Relaxed crystal structures

Ti3SnC (Cmcm), relaxed in r2SCAN:
{"group": "Cmcm", "cell": {"a": 3.175, "b": 11.408, "c": 8.516}, "sites": [["Ti", "4c", 0, 0.0304, 0.25], ["Ti", "8f", 0, 0.3823, 0.0391], ["Sn", "4c", 0, 0.7448, 0.25], ["C", "4a", 0, 0, 0]]}
